Relaxed structures: CaPt3B

In CaPt3B, every Pt atom was replaced by Ni, Pd or Ir. Each began in the structure of CaPt3B, and the atoms and the lattice relaxed within its symmetry.

CaPt3B (P4mm), relaxed in optPBE-vdW (VASP):
{"group": "P4mm", "cell": {"a": 4.037, "c": 4.978}, "sites": [["B", "1b", 0.5, 0.5, 0.6957], ["Ca", "1a", 0, 0, 0.0022], ["Pt", "1b", 0.5, 0.5, 0.1075], ["Pt", "2c", 0, 0.5, 0.5152]]}

CaPt3B (P4mm), relaxed in HSEsol (our DFT code):
{"group": "P4mm", "cell": {"a": 3.967, "c": 4.851}, "sites": [["B", "1b", 0.5, 0.5, 0.6915], ["Ca", "1a", 0, 0, 0.0055], ["Pt", "1b", 0.5, 0.5, 0.1088], ["Pt", "2c", 0, 0.5, 0.5151]]}

CaNi3B (P4mm), relaxed in PBEsol (our DFT code):
{"group": "P4mm", "cell": {"a": 3.744, "c": 4.366}, "sites": [["B", "1b", 0.5, 0.5, 0.6817], ["Ca", "1a", 0, 0, 0.9953], ["Ni", "1b", 0.5, 0.5, 0.1436], ["Ni", "2c", 0, 0.5, 0.5076]]}

CaNi3B (P4mm), relaxed in AM05 (VASP):
{"group": "P4mm", "cell": {"a": 3.75, "c": 4.358}, "sites": [["B", "1b", 0.5, 0.5, 0.6805], ["Ca", "1a", 0, 0, 0.9955], ["Ni", "1b", 0.5, 0.5, 0.144], ["Ni", "2c", 0, 0.5, 0.5079]]}

CaNi3B (P4mm), relaxed in optPBE-vdW (VASP):
{"group": "P4mm", "cell": {"a": 3.808, "c": 4.451}, "sites": [["B", "1b", 0.5, 0.5, 0.6835], ["Ca", "1a", 0, 0, 0.9945], ["Ni", "1b", 0.5, 0.5, 0.1417], ["Ni", "2c", 0, 0.5, 0.5081]]}

CaNi3B (P4mm), relaxed in HSEsol (our DFT code):
{"group": "P4mm", "cell": {"a": 3.741, "c": 4.318}, "sites": [["B", "1b", 0.5, 0.5, 0.6717], ["Ca", "1a", 0, 0, 0.0027], ["Ni", "1b", 0.5, 0.5, 0.1355], ["Ni", "2c", 0, 0.5, 0.513]]}

CaNi3B (P4mm), relaxed in HSE06 (our DFT code):
{"group": "P4mm", "cell": {"a": 3.79, "c": 4.346}, "sites": [["B", "1b", 0.5, 0.5, 0.6689], ["Ca", "1a", 0, 0, 0.0035], ["Ni", "1b", 0.5, 0.5, 0.1341], ["Ni", "2c", 0, 0.5, 0.5147]]}

CaPd3B (P4mm), relaxed in PBEsol (our DFT code):
{"group": "P4mm", "cell": {"a": 4.01, "c": 4.731}, "sites": [["B", "1b", 0.5, 0.5, 0.6781], ["Ca", "1a", 0, 0, 0.0087], ["Pd", "1b", 0.5, 0.5, 0.1112], ["Pd", "2c", 0, 0.5, 0.519]]}

CaPd3B (P4mm), relaxed in AM05 (VASP):
{"group": "P4mm", "cell": {"a": 4.015, "c": 4.716}, "sites": [["B", "1b", 0.5, 0.5, 0.6767], ["Ca", "1a", 0, 0, 0.0089], ["Pd", "1b", 0.5, 0.5, 0.1118], ["Pd", "2c", 0, 0.5, 0.5192]]}

CaPd3B (P4mm), relaxed in optPBE-vdW (VASP):
{"group": "P4mm", "cell": {"a": 4.073, "c": 4.842}, "sites": [["B", "1b", 0.5, 0.5, 0.6808], ["Ca", "1a", 0, 0, 0.0073], ["Pd", "1b", 0.5, 0.5, 0.1088], ["Pd", "2c", 0, 0.5, 0.5195]]}

CaPd3B (P4mm), relaxed in HSEsol (our DFT code):
{"group": "P4mm", "cell": {"a": 4.008, "c": 4.719}, "sites": [["B", "1b", 0.5, 0.5, 0.6738], ["Ca", "1a", 0, 0, 0.0121], ["Pd", "1b", 0.5, 0.5, 0.1072], ["Pd", "2c", 0, 0.5, 0.5214]]}

CaPd3B (P4mm), relaxed in HSE06 (our DFT code):
{"group": "P4mm", "cell": {"a": 4.052, "c": 4.758}, "sites": [["B", "1b", 0.5, 0.5, 0.6723], ["Ca", "1a", 0, 0, 0.013], ["Pd", "1b", 0.5, 0.5, 0.1048], ["Pd", "2c", 0, 0.5, 0.5229]]}

CaIr3B (Pm-3m), relaxed in PBEsol (our DFT code):
{"group": "Pm-3m", "cell": {"a": 4.159}, "sites": [["B", "1b", 0.5, 0.5, 0.5], ["Ca", "1a", 0, 0, 0], ["Ir", "3c", 0, 0.5, 0.5]]}

CaIr3B (Pm-3m), relaxed in AM05 (VASP):
{"group": "Pm-3m", "cell": {"a": 4.158}, "sites": [["B", "1b", 0.5, 0.5, 0.5], ["Ca", "1a", 0, 0, 0], ["Ir", "3c", 0, 0.5, 0.5]]}

CaIr3B (Pm-3m), relaxed in optPBE-vdW (VASP):
{"group": "Pm-3m", "cell": {"a": 4.229}, "sites": [["B", "1b", 0.5, 0.5, 0.5], ["Ca", "1a", 0, 0, 0], ["Ir", "3c", 0, 0.5, 0.5]]}

CaIr3B (Pm-3m), relaxed in HSEsol (our DFT code):
{"group": "Pm-3m", "cell": {"a": 4.135}, "sites": [["B", "1b", 0.5, 0.5, 0.5], ["Ca", "1a", 0, 0, 0], ["Ir", "3c", 0, 0.5, 0.5]]}

CaIr3B (Pm-3m), relaxed in HSE06 (our DFT code):
{"group": "Pm-3m", "cell": {"a": 4.164}, "sites": [["B", "1b", 0.5, 0.5, 0.5], ["Ca", "1a", 0, 0, 0], ["Ir", "3c", 0, 0.5, 0.5]]}

CaNi3B (P4mm), held on the lattice of CaPt3B, relaxed in r2SCAN (our DFT code) (doubtful: a control may not isolate what it is meant to, or may not be quite as described):
{"group": "P4mm", "cell": {"a": 3.99, "c": 4.933}, "sites": [["B", "1b", 0.5, 0.5, 0.6124], ["Ca", "1a", 0, 0, 0.9918], ["Ni", "1b", 0.5, 0.5, 0.2094], ["Ni", "2c", 0, 0.5, 0.5112]]}

CaNi3B (P4mm), held on the lattice of CaPt3B, relaxed in PBEsol (our DFT code) (doubtful: a control may not isolate what it is meant to, or may not be quite as described):
{"group": "P4mm", "cell": {"a": 3.977, "c": 4.871}, "sites": [["B", "1b", 0.5, 0.5, 0.6151], ["Ca", "1a", 0, 0, 0.9952], ["Ni", "1b", 0.5, 0.5, 0.201], ["Ni", "2c", 0, 0.5, 0.5123]]}

CaNi3B (P4mm), held on the lattice of CaPt3B, relaxed in AM05 (VASP) (doubtful: a control may not isolate what it is meant to, or may not be quite as described):
{"group": "P4mm", "cell": {"a": 3.976, "c": 4.857}, "sites": [["B", "1b", 0.5, 0.5, 0.616], ["Ca", "1a", 0, 0, 0.9954], ["Ni", "1b", 0.5, 0.5, 0.1992], ["Ni", "2c", 0, 0.5, 0.5127]]}

CaNi3B (P4mm), held on the lattice of CaPt3B, relaxed in optPBE-vdW (VASP) (doubtful: a control may not isolate what it is meant to, or may not be quite as described):
{"group": "P4mm", "cell": {"a": 4.037, "c": 4.978}, "sites": [["B", "1b", 0.5, 0.5, 0.6108], ["Ca", "1a", 0, 0, 0.9945], ["Ni", "1b", 0.5, 0.5, 0.2027], ["Ni", "2c", 0, 0.5, 0.514]]}

CaNi3B (P4mm), held on the lattice of CaPt3B, relaxed in HSEsol (our DFT code) (doubtful: a control may not isolate what it is meant to, or may not be quite as described):
{"group": "P4mm", "cell": {"a": 3.967, "c": 4.85}, "sites": [["B", "1b", 0.5, 0.5, 0.602], ["Ca", "1a", 0, 0, 0.0026], ["Ni", "1b", 0.5, 0.5, 0.1964], ["Ni", "2c", 0, 0.5, 0.5174]]}

CaNi3B (P4mm), held on the lattice of CaPt3B, relaxed in HSE06 (our DFT code) (doubtful: a control may not isolate what it is meant to, or may not be quite as described):
{"group": "P4mm", "cell": {"a": 3.999, "c": 4.889}, "sites": [["B", "1b", 0.5, 0.5, 0.5996], ["Ca", "1a", 0, 0, 0.0024], ["Ni", "1b", 0.5, 0.5, 0.1963], ["Ni", "2c", 0, 0.5, 0.5188]]}
